Relaxed crystal structures

BC2P (I-42d), relaxed in r2SCAN:
{"group": "I-42d", "cell": {"a": 4.005, "c": 8.04}, "sites": [["B", "4a", 0, 0, 0], ["P", "4b", 0, 0, 0.5], ["C", "8d", 0.23, 0.25, 0.125]]}

B2PN (I-42d), relaxed in r2SCAN:
{"group": "I-42d", "cell": {"a": 4.117, "c": 8.121}, "sites": [["N", "4a", 0, 0, 0], ["P", "4b", 0, 0, 0.5], ["B", "8d", 0.1897, 0.25, 0.125]]}
